Relaxed structures from a DFT study of interstitial O in amorphous In-Ga-Zn oxide (In:Ga:Zn = 2:1:1)

They can include metastable forms and reference structures, such as a clean host or a free molecule. Learned potentials proposed many of the starting structures, and made any amorphous part.

A periodic cell (Ga18In36O100Zn18), relaxed in r2SCAN:
172
Lattice="12.999 0 0 0 12.999 0 0 0 12.999" pbc="T T T"
Zn 0.813 1.092 0.138
O 7.703 7.239 0.052
In 7.523 9.289 0.12
In 6.633 0.501 0.165
O 1.369 2.924 0.172
In 10.271 4.605 0.18
O 7.91 11.816 0.38
O 9.592 9.516 0.453
O 0.632 10.293 0.525
In 3.444 2.539 0.62
O 10.944 12.365 0.595
In 0.53 4.715 0.762
In 6.496 3.697 0.896
O 8.399 4.818 0.916
In 10.5 1.333 0.961
In 2.343 11.705 0.969
O 4.517 4.355 1.114
In 12.975 8.215 1.133
O 5.368 1.686 1.287
O 11.699 3.294 1.372
O 12.197 6.218 1.456
O 8.452 1.038 1.729
Ga 8.051 6.487 1.687
Zn 3.682 8.019 1.706
Zn 5.495 10.787 1.728
O 0.689 12.86 1.72
In 12.174 11.286 1.88
O 1.833 7.721 1.956
Ga 8.369 12.154 2.173
O 3.887 11.921 2.332
O 7.493 9.005 2.374
O 9.6 6.961 2.523
In 9.633 9.145 2.535
O 11.795 9.252 2.484
O 2.946 1.968 2.72
O 1.567 4.799 2.711
O 6.571 6.459 2.827
O 4.728 9.191 2.813
O 6.653 11.936 2.806
Zn 4.691 0.787 2.907
O 7.119 3.712 2.929
O 9.821 11.329 2.906
O 11.008 1.213 3.017
Ga 11.86 2.827 3.168
Zn 1.437 0.703 3.261
In 11.31 6.147 3.352
Ga 1.69 6.557 3.375
Ga 6.21 8.232 3.488
In 7.981 1.978 3.562
Ga 2.12 3.344 3.676
Zn 3.767 10.704 3.892
O 0.475 2.376 4.005
O 11.091 4.211 4.01
O 12.554 11.393 4.033
Ga 6.85 5.092 4.092
O 0.086 6.871 4.186
O 6.016 1.3 4.301
O 3.142 6.836 4.408
In 10.714 12.653 4.429
O 8.599 0.196 4.624
O 9.935 8.822 4.603
Zn 11.71 9.687 4.701
O 2.175 12.844 4.753
O 2.454 9.737 4.871
In 6.689 12.246 4.969
O 8.968 2.836 5.217
O 5.702 7.849 5.206
O 4.721 11.762 5.212
O 2.845 3.656 5.295
O 5.543 4.551 5.266
O 8.063 5.842 5.292
Zn 3.765 5.342 5.417
Zn 9.293 7.27 5.534
In 1.13 11.203 5.521
Zn 5.481 2.638 5.617
O 7.294 10.305 5.552
O 10.963 6.287 5.692
Zn 12.97 1.97 5.922
In 3.644 8.323 5.918
Zn 9.117 10.025 5.929
In 10.242 4.302 5.969
Ga 12.658 7.029 5.983
O 10.534 11.21 5.965
Ga 3.538 12.896 6.021
O 11.634 0.613 6.061
O 12.61 8.833 6.187
Zn 6.529 6.541 6.425
In 8.49 1.3 6.498
O 4.285 1.424 6.751
Zn 2.702 2.703 6.988
O 11.919 3.364 7.03
O 1.309 1.469 7.14
O 0.727 6.124 7.127
O 3.803 6.426 7.121
Ga 6.512 9.795 7.094
O 7.095 12.79 7.108
O 6.85 2.487 7.159
O 2.67 11.809 7.227
O 8.88 8.376 7.26
O 0.06 11.395 7.324
O 4.811 9.387 7.38
Ga 11.32 12.189 7.377
O 7.411 8.108 7.479
O 9.141 4.471 7.732
O 2.288 8.83 7.79
Zn 0.441 9.488 7.797
O 9.802 0.579 7.895
O 6.364 5.439 7.994
Ga 7.407 3.955 8.081
Zn 11.292 1.911 8.205
In 5.693 0.949 8.411
O 2.549 4.1 8.381
In 0.041 4.642 8.411
In 4.5 4.844 8.525
In 2.242 6.883 8.501
In 1.284 12.904 8.507
In 3.51 10.43 8.645
O 7.308 10.452 8.691
O 10.333 10.981 8.654
In 8.559 12.186 8.845
O 12.189 0.262 9.005
O 5.084 2.89 9.231
O 11.254 5.493 9.167
O 4.772 12.109 9.275
Ga 9.699 4.525 9.532
In 8.368 8.774 9.526
O 12.908 9.152 9.586
O 7.293 0.521 9.845
O 2.548 1.002 9.81
O 10.462 2.781 9.783
O 0.441 3.197 9.84
Ga 11.271 9.881 9.772
O 7.894 3.666 9.869
O 0.825 6.266 9.899
O 1.933 11.333 9.923
O 3.943 6.255 10.032
Zn 5.304 7.58 9.951
In 2.475 2.981 10.207
O 10.277 8.398 10.214
O 7.141 7.317 10.3
O 4.84 9.445 10.309
In 6.19 11.151 10.626
In 11.562 6.756 10.743
Ga 11.595 12.84 10.702
In 8.687 1.879 10.809
Zn 5.907 3.275 10.923
O 9.734 12.916 10.884
In 3.429 12.615 11.06
O 9.439 5.559 11.209
O 2.403 8.49 11.155
O 8.059 10.225 11.159
O 11.756 11.034 11.197
In 11.995 2.957 11.252
In 0.942 10.028 11.323
Ga 1.457 6.973 11.48
O 3.872 3.424 11.643
Ga 7.673 6.093 11.594
O 12.397 1.019 11.858
O 6.218 5 11.929
O 5.367 12.592 11.862
Ga 4.042 9.179 12.028
O 12.014 4.902 12.057
O 12.846 7.838 12.057
O 7.09 2.324 12.236
O 3.038 10.757 12.283
In 9.706 11.245 12.306
O 10.025 2.606 12.389
In 4.133 5.523 12.388
O 2.022 5.713 12.623
O 2.694 0.528 12.858
O 4.332 7.57 12.969
O 5.597 10.001 12.954

A periodic cell (Ga18In36O100Zn18), relaxed in HSE06:
172
Lattice="12.999 0 0 0 12.999 0 0 0 12.999" pbc="T T T"
O 7.708 7.25 0.049
In 6.618 0.514 0.149
Zn 0.813 1.091 0.136
In 7.513 9.288 0.124
In 10.227 4.509 0.2
O 1.354 2.924 0.252
O 7.911 11.874 0.379
O 9.555 9.548 0.453
O 0.653 10.29 0.484
In 3.434 2.546 0.615
O 10.952 12.362 0.612
In 0.539 4.732 0.764
In 6.483 3.706 0.903
O 8.374 4.834 0.899
In 2.357 11.715 0.937
In 10.483 1.31 1
O 4.511 4.353 1.077
In 12.993 8.211 1.105
O 5.36 1.689 1.271
O 11.64 3.268 1.393
O 12.255 6.224 1.485
Ga 8.059 6.507 1.685
Zn 3.679 8.009 1.691
Zn 5.486 10.784 1.73
O 0.713 12.836 1.715
O 8.462 1.049 1.772
In 12.202 11.274 1.865
O 1.831 7.735 1.967
Ga 8.357 12.164 2.181
O 3.873 11.912 2.315
O 7.507 8.974 2.374
O 11.791 9.263 2.402
O 9.626 6.957 2.497
In 9.648 9.148 2.524
O 2.954 1.979 2.718
O 1.575 4.813 2.717
O 6.574 6.455 2.813
O 4.73 9.182 2.803
O 6.649 11.931 2.81
Zn 4.699 0.792 2.9
O 7.134 3.713 2.922
O 9.794 11.325 2.917
O 11.035 1.187 3.035
Ga 11.854 2.814 3.18
Zn 1.451 0.714 3.25
In 11.316 6.134 3.34
Ga 1.669 6.57 3.381
Ga 6.206 8.223 3.477
In 7.98 1.987 3.583
Ga 2.116 3.351 3.67
Zn 3.773 10.706 3.888
O 0.476 2.381 4.002
O 11.107 4.211 4.018
O 12.549 11.362 4.027
Ga 6.846 5.095 4.081
O 0.064 6.874 4.19
O 6.029 1.31 4.294
O 3.099 6.846 4.442
In 10.71 12.635 4.427
O 8.599 0.197 4.636
O 9.943 8.808 4.588
Zn 11.692 9.701 4.766
O 2.164 12.862 4.762
O 2.467 9.76 4.895
In 6.69 12.257 4.968
O 8.995 2.82 5.221
O 5.538 4.55 5.242
O 5.688 7.852 5.192
O 4.719 11.809 5.174
O 2.846 3.657 5.282
O 8.042 5.862 5.275
Zn 3.762 5.346 5.415
In 1.135 11.222 5.505
Zn 5.49 2.64 5.62
Zn 9.306 7.258 5.55
O 7.286 10.33 5.567
O 10.958 6.261 5.704
Zn 12.97 1.958 5.931
In 3.65 8.33 5.918
Zn 9.107 10.014 5.9
In 10.266 4.278 5.975
Ga 12.648 7.008 5.986
O 10.535 11.195 5.963
Ga 3.536 12.906 6.02
O 11.641 0.59 6.051
O 12.595 8.802 6.221
Zn 6.525 6.545 6.42
In 8.496 1.29 6.497
O 4.296 1.423 6.754
Zn 2.706 2.705 6.973
O 6.874 2.486 7.148
O 11.92 3.362 7.057
O 0.719 6.087 7.112
O 3.833 6.426 7.126
Ga 6.518 9.814 7.107
O 7.096 12.796 7.108
O 1.312 1.473 7.15
O 2.679 11.823 7.228
O 8.844 8.376 7.258
O 0.075 11.39 7.301
O 4.808 9.432 7.352
Ga 11.332 12.177 7.37
O 7.409 8.127 7.474
O 9.158 4.454 7.727
O 2.309 8.814 7.8
Zn 0.462 9.482 7.8
O 9.806 0.571 7.883
O 6.377 5.421 7.982
Ga 7.421 3.945 8.082
Zn 11.295 1.895 8.216
In 5.716 0.952 8.403
O 2.608 4.085 8.377
In 0.003 4.679 8.447
In 4.53 4.841 8.549
In 2.257 6.851 8.45
In 1.292 12.904 8.498
In 3.515 10.444 8.629
O 7.321 10.462 8.7
O 10.34 10.989 8.661
In 8.57 12.193 8.85
O 12.198 0.243 9.002
O 5.142 2.889 9.229
O 11.241 5.51 9.231
O 4.787 12.111 9.274
Ga 9.7 4.505 9.528
In 8.359 8.793 9.541
O 12.925 9.221 9.601
O 7.317 0.542 9.825
O 2.54 1.005 9.81
O 10.474 2.775 9.799
O 0.885 6.246 9.846
Ga 11.271 9.889 9.789
O 0.446 3.243 9.862
O 7.928 3.669 9.868
O 1.959 11.347 9.911
O 3.975 6.242 10.043
Zn 5.316 7.578 9.967
In 2.472 2.981 10.177
O 10.261 8.414 10.212
O 7.159 7.32 10.298
O 4.829 9.439 10.307
In 6.174 11.137 10.631
Ga 11.59 12.837 10.697
In 8.685 1.875 10.811
Zn 5.898 3.274 10.943
In 11.402 6.724 10.859
O 9.733 12.918 10.884
In 3.442 12.63 11.044
O 9.433 5.562 11.229
O 2.363 8.495 11.217
O 8.036 10.238 11.17
O 11.726 11.043 11.213
In 11.998 2.944 11.256
In 0.965 10.061 11.304
Ga 1.407 6.965 11.439
O 3.84 3.42 11.63
Ga 7.661 6.098 11.605
O 12.421 1.016 11.829
O 5.377 12.601 11.84
O 6.208 5.006 11.923
O 12.783 7.766 12.047
Ga 4.029 9.178 12.023
O 11.965 4.858 12.104
O 7.094 2.332 12.246
O 3.062 10.779 12.263
In 9.694 11.269 12.319
O 10.015 2.546 12.397
In 4.109 5.524 12.361
O 2.001 5.721 12.596
O 2.695 0.538 12.838
O 4.331 7.566 12.952
O 5.6 9.999 12.953

A periodic cell (Ga18In36O100Zn18, charge -1, net moment 1 μB), relaxed in r2SCAN:
172
Lattice="12.999 0 0 0 12.999 0 0 0 12.999" pbc="T T T"
Zn 0.795 1.155 0.14
O 7.254 7.215 0.152
O 9.386 9.474 0.191
In 6.567 0.529 0.271
O 7.887 11.903 0.291
O 0.776 10.367 0.408
In 10.071 4.712 0.451
O 7.964 4.888 0.561
In 3.406 2.572 0.66
O 10.855 12.364 0.699
In 0.532 4.768 0.796
In 2.414 11.737 0.866
In 10.54 1.375 1.019
O 4.55 4.37 1.047
In 0.229 8.278 1.016
In 6.452 3.579 1.153
O 5.303 1.647 1.488
O 11.663 3.403 1.504
Zn 5.645 10.637 1.529
O 12.55 6.398 1.617
Ga 7.888 6.596 1.733
Zn 3.836 8.065 1.734
O 0.702 12.888 1.686
O 8.46 1.018 1.76
O 9.745 6.363 1.85
In 12.277 11.29 1.773
O 11.754 9.301 1.996
O 1.985 7.918 2.078
O 4 11.705 2.128
Ga 8.38 12.135 2.096
In 9.71 9.154 2.286
O 2.713 2.122 2.628
O 7.812 8.445 2.559
O 1.662 4.887 2.683
O 6.661 11.875 2.736
O 5.005 9.158 2.831
O 9.726 11.214 2.897
Zn 5.036 0.409 3.022
O 7.484 3.727 2.997
O 6.493 6.322 2.98
O 10.869 1.347 3.124
Zn 1.352 0.835 3.229
Ga 11.722 3 3.319
In 11.323 6.392 3.296
Ga 1.716 6.631 3.384
In 8.25 1.923 3.65
Ga 2.034 3.441 3.731
Ga 6.363 8.144 3.652
Zn 3.852 10.66 3.795
O 12.493 11.241 3.95
O 0.36 2.496 4.078
O 11.031 4.475 4.111
O 10.393 8.206 4.134
Ga 7.002 5.021 4.205
O 6.306 1.31 4.335
O 0.139 6.803 4.297
O 3.216 6.851 4.415
In 10.746 12.561 4.371
O 8.694 0.064 4.702
O 4.688 12.191 4.735
O 2.056 12.872 4.669
O 2.506 9.769 4.768
Zn 11.574 9.624 4.853
In 6.769 12.12 5.024
O 9.204 2.724 5.321
O 2.828 3.718 5.321
O 5.638 4.497 5.311
O 7.387 10.112 5.315
Zn 3.856 5.34 5.444
O 8.188 5.841 5.396
O 5.866 7.858 5.396
In 1.119 11.168 5.417
Zn 5.607 2.578 5.622
Zn 9.447 7.301 5.62
Ga 3.466 0.026 5.879
In 3.591 8.326 5.922
O 10.578 11.06 5.908
O 11.667 0.506 6.003
Zn 12.886 1.996 5.987
In 10.186 4.375 6.107
Ga 12.728 7.031 6.07
O 11.027 6.314 6.192
O 12.768 8.861 6.173
Zn 9.027 10.201 6.419
In 8.579 1.19 6.553
Zn 6.61 6.403 6.624
O 4.304 1.468 6.702
Ga 6.449 9.327 6.736
O 4.744 9.884 6.855
O 1.364 1.501 7.036
Zn 2.735 2.785 7.046
O 11.876 3.355 7.135
O 3.899 6.426 7.117
O 2.739 11.891 7.12
O 7.08 12.713 7.085
O 6.961 2.376 7.153
O 0.829 6.104 7.168
O 9.375 8.412 7.154
O 0.125 11.422 7.261
Ga 11.369 12.171 7.36
O 2.391 8.847 7.78
Zn 0.534 9.541 7.807
O 9.061 4.353 7.868
O 9.866 0.473 7.957
O 6.662 7.935 7.968
O 7.829 10.298 8.002
O 6.4 5.282 8.139
Ga 7.318 3.735 8.319
In 5.747 0.906 8.361
Zn 11.286 1.933 8.364
In 1.332 12.956 8.411
O 2.631 4.045 8.536
In 12.941 4.755 8.479
In 2.355 6.88 8.516
In 3.632 10.51 8.514
In 4.534 4.818 8.742
O 10.492 11.007 8.653
O 12.274 0.299 9.032
In 8.635 12.052 9.023
In 8.432 8.53 9.085
O 5.399 2.875 9.205
O 11.188 5.518 9.348
O 4.8 12.182 9.287
Ga 9.649 4.495 9.639
Zn 5.554 7.634 9.604
O 12.957 9.217 9.571
O 2.485 1.116 9.785
Ga 11.298 9.867 9.816
O 1.989 11.397 9.798
O 7.323 0.457 9.867
O 10.435 2.753 9.922
O 0.255 3.242 9.884
O 0.947 6.168 9.863
O 4.01 6.461 9.968
O 7.945 3.628 10.072
O 4.876 9.509 10.132
O 10.206 8.46 10.248
In 2.22 3.044 10.409
O 7.302 7.621 10.618
O 8.079 10.546 10.732
Ga 11.65 12.889 10.71
In 6.102 11.311 10.775
O 9.792 12.97 10.916
In 8.656 1.852 10.953
In 11.276 6.758 10.991
In 3.381 12.719 10.984
Zn 5.808 3.202 11.058
O 2.368 8.505 11.103
In 1.022 10.118 11.214
O 11.777 11.078 11.226
O 9.367 5.636 11.305
In 11.899 3.078 11.424
Ga 1.394 6.986 11.411
O 5.981 5.128 11.452
O 3.819 3.401 11.644
Ga 7.561 5.968 11.787
Ga 4.047 9.165 11.831
O 5.256 12.79 11.915
O 12.282 1.083 11.972
O 12.804 7.839 11.995
O 3.135 10.812 12.134
O 11.86 4.999 12.271
In 4.14 5.618 12.339
In 7.562 9.016 12.3
In 9.676 11.313 12.277
O 7.007 2.331 12.353
O 9.943 2.699 12.55
O 2.028 5.803 12.628
O 5.758 10.024 12.674
O 2.651 0.595 12.826
O 1.277 3.018 12.92
O 4.295 7.676 12.938

A periodic cell (Ga18In36O100Zn18, charge -1, net moment 1 μB), relaxed in HSE06:
172
Lattice="12.999 0 0 0 12.999 0 0 0 12.999" pbc="T T T"
Zn 0.797 1.131 0.13
O 7.261 7.161 0.108
O 1.288 2.984 0.213
O 9.358 9.477 0.214
In 6.573 0.498 0.284
O 7.918 11.929 0.342
In 10.023 4.625 0.447
O 0.772 10.377 0.376
O 7.914 4.834 0.481
In 3.372 2.574 0.716
O 10.888 12.39 0.705
In 0.531 4.804 0.767
In 2.412 11.73 0.846
In 10.493 1.374 1.048
O 4.587 4.338 1.048
In 0.186 8.277 0.963
In 6.472 3.53 1.208
O 5.317 1.649 1.46
O 11.542 3.321 1.498
Zn 5.62 10.664 1.532
O 12.524 6.394 1.6
Ga 7.886 6.563 1.699
O 0.735 12.861 1.701
O 8.46 1.046 1.814
Zn 3.797 8.05 1.758
In 12.291 11.297 1.782
O 9.712 6.23 1.857
O 11.728 9.323 1.926
O 1.932 7.906 2.008
O 3.977 11.728 2.115
Ga 8.366 12.168 2.153
In 9.699 9.192 2.309
O 7.825 8.406 2.528
O 2.839 2.097 2.737
O 1.657 4.881 2.662
O 6.641 11.901 2.744
O 4.992 9.175 2.791
O 6.464 6.31 2.914
O 9.72 11.231 2.911
Zn 4.976 0.509 3.044
O 7.539 3.749 3.001
Zn 1.404 0.833 3.215
O 10.869 1.307 3.163
Ga 11.735 2.951 3.3
In 11.31 6.357 3.282
Ga 1.689 6.635 3.336
Ga 6.336 8.122 3.578
In 8.287 1.954 3.7
Ga 2.036 3.449 3.725
Zn 3.849 10.711 3.781
O 0.38 2.479 4.049
O 12.477 11.209 3.959
O 11.065 4.43 4.089
O 10.388 8.18 4.103
Ga 6.975 5.043 4.184
O 6.326 1.362 4.327
O 0.127 6.815 4.257
O 3.22 6.911 4.294
In 10.748 12.548 4.416
O 8.699 0.08 4.722
O 4.644 12.273 4.711
O 2.489 9.835 4.752
O 1.991 12.946 4.757
Zn 11.572 9.58 4.894
In 6.727 12.188 5.005
O 5.586 4.489 5.223
O 2.757 3.8 5.326
O 5.848 7.977 5.324
O 9.19 2.733 5.405
Zn 3.832 5.391 5.36
O 8.026 5.919 5.404
O 7.396 10.22 5.361
In 1.097 11.207 5.419
Zn 5.617 2.601 5.647
Zn 9.411 7.214 5.56
Ga 3.451 0.07 5.909
In 3.58 8.39 5.856
O 10.589 11.036 5.933
O 11.74 0.467 6.026
Zn 12.983 1.946 5.986
Ga 12.735 6.964 6.042
In 10.339 4.314 6.1
O 11.031 6.276 6.124
O 12.718 8.783 6.231
Zn 8.982 10.309 6.49
In 8.513 1.179 6.585
Zn 6.342 6.445 6.595
O 4.306 1.508 6.704
Ga 6.432 9.388 6.706
O 4.015 6.581 6.929
O 4.729 9.92 6.853
Zn 2.793 2.874 7.044
O 6.984 12.791 7.024
O 0.859 6 7.091
O 9.274 8.368 7.128
O 2.748 11.921 7.142
O 1.406 1.586 7.156
O 6.944 2.441 7.221
O 11.938 3.324 7.158
O 0.153 11.372 7.274
Ga 11.4 12.13 7.373
O 9.179 4.492 7.828
O 2.417 8.798 7.78
Zn 0.572 9.465 7.823
O 9.857 0.443 7.923
O 6.737 7.988 7.907
O 6.339 5.246 8.094
O 7.801 10.386 8.102
Ga 7.488 3.874 8.166
Zn 11.285 1.882 8.323
In 5.75 0.907 8.385
In 2.492 6.726 8.357
In 1.336 12.943 8.417
O 2.827 4.156 8.539
In 12.955 4.779 8.503
In 3.618 10.503 8.507
O 10.505 10.977 8.664
O 12.267 0.257 9.025
In 8.684 12.06 9.086
In 4.75 4.707 9.192
In 8.396 8.662 9.163
O 4.802 12.17 9.302
O 5.181 2.656 9.424
O 11.235 5.519 9.402
Zn 5.565 7.705 9.537
Ga 9.686 4.505 9.632
O 12.982 9.265 9.612
O 1.033 6.225 9.739
O 7.36 0.471 9.841
O 2.021 11.385 9.8
O 2.406 1.059 9.858
O 10.457 2.754 9.881
O 4.048 6.534 9.889
Ga 11.316 9.866 9.854
O 0.336 3.338 9.955
O 7.963 3.629 9.957
O 4.867 9.515 10.146
O 10.206 8.454 10.22
In 2.318 3.021 10.271
O 7.277 7.625 10.605
Ga 11.645 12.876 10.715
O 8.069 10.526 10.795
In 6.094 11.275 10.756
In 8.648 1.87 10.902
O 9.789 12.964 10.923
In 11.209 6.746 11.037
In 3.411 12.709 10.996
Zn 5.723 3.011 11.209
O 2.362 8.513 11.222
In 1.072 10.136 11.213
O 5.904 5.067 11.322
O 9.331 5.619 11.268
Ga 1.397 6.974 11.324
O 11.731 11.079 11.257
In 11.894 3.057 11.392
O 3.741 3.432 11.691
Ga 7.509 5.917 11.732
O 12.335 1.089 11.913
Ga 4.059 9.143 11.854
O 5.301 12.782 11.894
O 12.783 7.748 11.971
O 3.17 10.818 12.141
O 11.813 4.941 12.291
In 7.547 8.991 12.337
In 9.681 11.319 12.324
O 7.05 2.29 12.378
In 4.126 5.603 12.417
O 9.931 2.64 12.501
O 2.011 5.778 12.553
O 5.763 10.01 12.685
O 2.669 0.592 12.834
O 4.322 7.644 12.964

A periodic cell (Ga18In36O100Zn18, charge -1, net moment 1 μB), relaxed in HSE06:
172
Lattice="12.999 0 0 0 12.999 0 0 0 12.999" pbc="T T T"
Zn 0.799 1.125 0.148
O 7.356 7.223 0.164
O 9.363 9.539 0.215
O 7.968 12.015 0.215
In 6.529 0.515 0.253
O 1.34 2.958 0.297
O 0.784 10.347 0.391
In 10.075 4.671 0.481
O 7.978 4.872 0.561
In 3.414 2.57 0.669
O 10.953 12.419 0.693
In 0.549 4.772 0.826
In 2.413 11.713 0.837
O 4.553 4.358 1.033
In 0.222 8.247 1.025
In 10.528 1.397 1.069
In 6.457 3.593 1.14
O 5.307 1.669 1.436
O 11.594 3.358 1.518
Zn 5.617 10.639 1.519
O 12.568 6.368 1.669
O 0.753 12.848 1.704
O 8.499 1.053 1.807
Ga 7.924 6.601 1.768
Zn 3.854 8.028 1.768
In 12.305 11.289 1.799
O 9.763 6.29 1.892
O 11.744 9.315 1.923
Ga 8.406 12.163 2.043
O 1.987 7.862 2.059
O 3.969 11.691 2.102
In 9.731 9.183 2.325
O 7.861 8.442 2.582
O 6.705 11.848 2.636
O 1.729 4.837 2.703
O 2.935 1.982 2.779
O 5.022 9.153 2.838
O 9.756 11.252 2.852
O 7.45 3.753 3.002
O 6.524 6.357 3.009
Zn 4.704 0.698 3.072
O 10.98 1.283 3.138
Zn 1.368 0.8 3.247
Ga 11.765 2.96 3.321
In 11.321 6.355 3.352
Ga 1.728 6.591 3.385
In 8.178 1.951 3.663
Ga 2.117 3.388 3.732
Ga 6.407 8.19 3.684
Zn 3.829 10.667 3.767
O 0.429 2.476 4.05
O 12.477 11.21 3.965
O 11.062 4.414 4.115
O 10.423 8.198 4.139
Ga 7.015 5.052 4.24
O 6.237 1.33 4.29
O 0.165 6.766 4.3
O 3.226 6.862 4.413
In 10.733 12.556 4.379
O 8.656 0.071 4.684
O 4.612 12.257 4.661
O 2.493 9.779 4.765
In 6.698 12.144 4.817
O 1.99 12.893 4.76
Zn 11.553 9.605 4.936
O 7.288 10.159 5.221
O 9.162 2.706 5.325
O 2.887 3.715 5.315
O 5.654 4.469 5.308
Zn 3.906 5.355 5.424
O 8.21 5.87 5.416
O 5.886 7.886 5.422
In 1.096 11.149 5.414
Zn 5.595 2.568 5.644
Zn 9.512 7.35 5.741
In 3.573 8.329 5.915
O 10.539 11.066 5.904
Ga 3.455 12.997 5.911
O 11.655 0.495 6.016
Zn 12.903 1.964 5.982
In 10.196 4.351 6.089
O 11.059 6.251 6.148
Ga 12.741 6.972 6.069
O 12.765 8.802 6.206
Zn 8.915 10.284 6.387
In 8.561 1.143 6.531
O 4.303 1.438 6.725
Zn 6.74 6.539 6.674
Ga 6.398 9.432 6.699
O 4.672 9.91 6.812
O 6.916 12.7 6.942
Zn 2.745 2.776 7.011
O 1.339 1.539 7.112
O 11.876 3.332 7.142
O 3.903 6.439 7.106
O 6.963 2.313 7.176
O 0.837 6.048 7.174
O 9.178 8.534 7.172
O 2.718 11.887 7.151
O 0.112 11.389 7.253
Ga 11.354 12.13 7.347
O 2.389 8.825 7.796
Zn 0.528 9.507 7.823
O 9.833 0.431 7.927
O 9.08 4.3 7.853
O 7.581 10.786 7.852
O 6.625 8.128 8.024
O 6.468 5.322 8.109
Zn 11.244 1.896 8.319
Ga 7.326 3.727 8.296
In 5.716 0.916 8.403
In 1.318 12.943 8.412
O 2.712 4.062 8.483
In 12.922 4.738 8.487
In 2.356 6.85 8.493
In 3.613 10.503 8.507
In 4.588 4.884 8.671
O 10.476 10.971 8.666
O 12.255 0.272 9.009
In 8.434 8.586 9.088
O 5.411 2.927 9.181
In 8.714 12.08 9.153
O 4.804 12.167 9.276
O 11.193 5.487 9.381
Ga 9.645 4.475 9.624
Zn 5.556 7.662 9.637
O 12.967 9.242 9.607
O 7.357 0.52 9.808
O 2.532 1.083 9.751
O 0.949 6.185 9.832
Ga 11.298 9.851 9.841
O 1.985 11.399 9.815
O 10.436 2.73 9.905
O 4.026 6.458 9.944
O 0.331 3.307 9.955
O 7.947 3.632 10.056
O 4.823 9.504 10.145
In 2.321 3.027 10.27
O 10.209 8.446 10.264
O 7.322 7.615 10.618
O 8.041 10.456 10.598
In 6.075 11.234 10.732
Ga 11.672 12.896 10.704
O 9.806 12.966 10.929
In 8.642 1.871 10.968
Zn 5.808 3.236 11.048
In 11.241 6.727 11.018
In 3.393 12.7 10.983
O 2.346 8.477 11.177
In 1.052 10.109 11.223
O 11.755 11.088 11.232
O 9.373 5.61 11.306
In 11.877 3.073 11.39
Ga 1.367 6.951 11.404
O 5.984 5.143 11.494
O 3.792 3.388 11.637
Ga 7.579 5.965 11.806
O 12.367 1.107 11.895
Ga 4.035 9.134 11.853
O 5.291 12.747 11.861
O 12.775 7.76 12.023
O 3.156 10.793 12.128
O 6.993 2.317 12.342
O 11.861 4.948 12.305
In 4.127 5.604 12.342
In 7.594 9.011 12.289
In 9.773 11.339 12.334
O 9.952 2.66 12.536
O 2.019 5.751 12.595
O 5.797 10.007 12.66
O 2.659 0.571 12.803
O 4.312 7.654 12.955
